Relaxed point defects in AlRh2V3O12 (Cmcm)

Each is one defect in a periodic cell, named by the atoms that it adds and removes. Nearby atoms may have rearranged, and its site needn't be the most stable one. Unless it was free, the lattice is the bulk crystal's, which may come from another functional.

Si in place of one V atom (Al6O72Rh12SiV17, charge -1), loosely relaxed in r2SCAN:
108
Lattice="0 8.272 -6.0587 8.332 -4.136 -6.0587 -8.332 -4.136 -6.0587" pbc="T T T"
O -1.254 -0.156 -16.665
O 1.254 -0.157 -16.664
O 0 1.914 -15.347
Al 0 0.133 -15.149
O -2.761 2.13 -14.966
O 2.761 2.13 -14.964
O -0.001 -1.795 -14.941
O -1.429 -3.947 -13.661
O 1.427 -3.947 -13.662
V -0.001 -2.839 -13.645
O -4.23 0.141 -13.625
O 4.232 0.141 -13.625
O -1.241 0.184 -13.6
O 1.242 0.183 -13.601
V -2.739 1.163 -13.614
V 2.739 1.163 -13.613
O 0 -1.86 -12.296
O -2.766 2.166 -12.277
O 2.766 2.165 -12.276
Al 0 -8.135 -12.126
Rh -2.707 -4.172 -12.111
Rh 2.707 -4.172 -12.113
Rh -5.555 0.001 -12.113
Al 0 0.001 -12.11
Rh 5.556 0.002 -12.111
O 0 -6.358 -11.933
O -2.721 -2.193 -11.929
O 2.721 -2.193 -11.93
O 0 1.875 -11.91
O -5.576 1.977 -11.938
O 5.575 1.978 -11.939
Si 0.001 -5.465 -10.611
O -1.334 -4.404 -10.609
O 1.334 -4.403 -10.609
V -2.724 -1.188 -10.599
V 2.725 -1.188 -10.6
O -4.219 -0.17 -10.602
O -1.238 -0.169 -10.593
O 1.239 -0.168 -10.592
O 4.218 -0.169 -10.602
V 0 2.881 -10.588
V -5.602 2.981 -10.6
V 5.602 2.981 -10.602
O -4.098 3.991 -10.6
O -1.441 3.964 -10.596
O 1.442 3.964 -10.595
O 4.098 3.992 -10.6
O -2.721 -2.195 -9.271
O 2.722 -2.196 -9.272
O -0.001 1.873 -9.259
O -5.578 1.984 -9.26
O 5.578 1.984 -9.262
Rh -2.713 -4.177 -9.107
Rh 2.713 -4.178 -9.105
Rh -5.559 0.005 -9.089
Al 0 0.001 -9.083
Rh 5.559 0.006 -9.091
Rh -2.773 4.141 -9.083
Rh 2.773 4.14 -9.081
O -5.554 -1.972 -8.932
O 5.554 -1.972 -8.933
O 0 -1.862 -8.897
O -2.766 2.163 -8.897
O 2.765 2.162 -8.899
O -4.076 -3.994 -7.6
O -1.431 -3.972 -7.561
O 1.429 -3.972 -7.561
O 4.076 -3.993 -7.6
V -5.576 -2.982 -7.601
V 5.576 -2.982 -7.602
V -0.001 -2.881 -7.579
O -4.25 0.155 -7.554
O -1.244 0.171 -7.569
O 1.244 0.172 -7.569
O 4.25 0.156 -7.554
V -2.753 1.161 -7.562
V 2.753 1.161 -7.564
O -1.44 4.337 -7.56
O 1.439 4.337 -7.559
V 0 5.436 -7.559
O -5.563 -2.003 -6.258
O 5.563 -2.002 -6.258
O 0 6.479 -6.267
O -0.001 -1.874 -6.248
O -2.768 2.159 -6.225
O 2.769 2.158 -6.226
Rh -2.771 -4.134 -6.059
Rh 2.77 -4.134 -6.061
Al 0 -0.004 -6.06
O -2.761 -2.156 -5.885
O 2.761 -2.156 -5.885
O 0 1.87 -5.881
O -4.28 -0.19 -4.551
O -1.247 -0.167 -4.554
O 1.246 -0.168 -4.554
O 4.278 -0.19 -4.552
V 0.001 2.877 -4.552
V -2.757 -1.16 -4.549
V 2.756 -1.16 -4.548
O -1.439 3.963 -4.545
O 1.441 3.962 -4.545
O -2.762 -2.158 -3.212
O 2.762 -2.158 -3.211
O 0.001 1.871 -3.23
Al 0 0 -3.036
O -0.001 -1.869 -2.859
O -1.249 0.179 -1.553
O 1.248 0.179 -1.554

Si in place of one V atom (Al6O72Rh12SiV17, atomic moments summing to 1 μB), loosely relaxed in r2SCAN:
108
Lattice="0 8.272 -6.0587 8.332 -4.136 -6.0587 -8.332 -4.136 -6.0587" pbc="T T T"
O -1.253 -0.156 -16.663
O 1.254 -0.156 -16.663
O 0.001 1.915 -15.343
Al 0 0.13 -15.149
O -2.76 2.135 -14.967
O 2.759 2.135 -14.966
O -0.001 -1.798 -14.941
O -1.437 -3.943 -13.66
O 1.434 -3.942 -13.661
V -0.001 -2.838 -13.647
O -4.231 0.147 -13.625
O 4.232 0.147 -13.625
O -1.241 0.184 -13.6
O 1.242 0.183 -13.6
V -2.736 1.164 -13.614
V 2.736 1.164 -13.613
O 0 -1.863 -12.297
O -2.767 2.167 -12.277
O 2.767 2.166 -12.276
Al 0 -8.139 -12.124
Rh -2.707 -4.171 -12.109
Rh 2.707 -4.172 -12.113
Rh -5.556 0.003 -12.114
Al 0 0.001 -12.112
Rh 5.556 0.004 -12.111
O 0 -6.357 -11.934
O -2.723 -2.195 -11.929
O 2.723 -2.195 -11.93
O 0 1.875 -11.909
O -5.574 1.978 -11.939
O 5.574 1.979 -11.939
Si 0.001 -5.472 -10.609
O -1.343 -4.417 -10.608
O 1.344 -4.416 -10.608
V -2.724 -1.187 -10.6
V 2.724 -1.187 -10.6
O -4.226 -0.177 -10.6
O -1.239 -0.172 -10.593
O 1.24 -0.172 -10.592
O 4.225 -0.176 -10.6
V 0 2.88 -10.588
V -5.604 2.98 -10.601
V 5.603 2.981 -10.601
O -4.096 3.987 -10.601
O -1.447 3.96 -10.597
O 1.448 3.96 -10.596
O 4.094 3.987 -10.601
O -2.724 -2.196 -9.272
O 2.724 -2.198 -9.273
O -0.001 1.873 -9.26
O -5.577 1.981 -9.261
O 5.577 1.981 -9.263
Rh -2.711 -4.176 -9.108
Rh 2.711 -4.176 -9.104
Rh -5.56 0.005 -9.089
Al 0 0.002 -9.081
Rh 5.56 0.006 -9.092
Rh -2.774 4.141 -9.083
Rh 2.774 4.14 -9.081
O -5.554 -1.97 -8.93
O 5.554 -1.97 -8.93
O 0 -1.864 -8.896
O -2.769 2.165 -8.895
O 2.769 2.163 -8.896
O -4.064 -3.984 -7.605
O -1.434 -3.97 -7.561
O 1.432 -3.97 -7.561
O 4.065 -3.984 -7.605
V -5.578 -2.983 -7.601
V 5.579 -2.982 -7.602
V -0.001 -2.879 -7.576
O -1.245 0.172 -7.569
O 1.245 0.172 -7.569
V -2.751 1.162 -7.561
V 2.752 1.161 -7.562
O -1.446 4.341 -7.56
O 1.445 4.341 -7.56
V -0.001 5.436 -7.559
O -4.259 0.161 -7.549
O 4.261 0.161 -7.549
O -5.563 -1.998 -6.259
O 5.563 -1.998 -6.259
O 0 6.478 -6.268
O -0.001 -1.874 -6.247
O -2.767 2.162 -6.226
O 2.768 2.161 -6.228
Rh -2.77 -4.135 -6.058
Rh 2.77 -4.135 -6.06
Al 0 -0.002 -6.06
O -2.761 -2.159 -5.886
O 2.761 -2.159 -5.885
O 0 1.872 -5.881
V -2.754 -1.16 -4.551
O -4.288 -0.195 -4.552
O -1.248 -0.168 -4.555
O 1.247 -0.169 -4.555
O 4.286 -0.195 -4.552
V 0.001 2.877 -4.552
V 2.753 -1.161 -4.55
O -1.443 3.961 -4.545
O 1.445 3.961 -4.545
O -2.765 -2.159 -3.215
O 2.765 -2.159 -3.214
O 0.001 1.871 -3.231
Al 0 0 -3.038
O -0.001 -1.869 -2.858
O -1.249 0.181 -1.553
O 1.249 0.181 -1.553
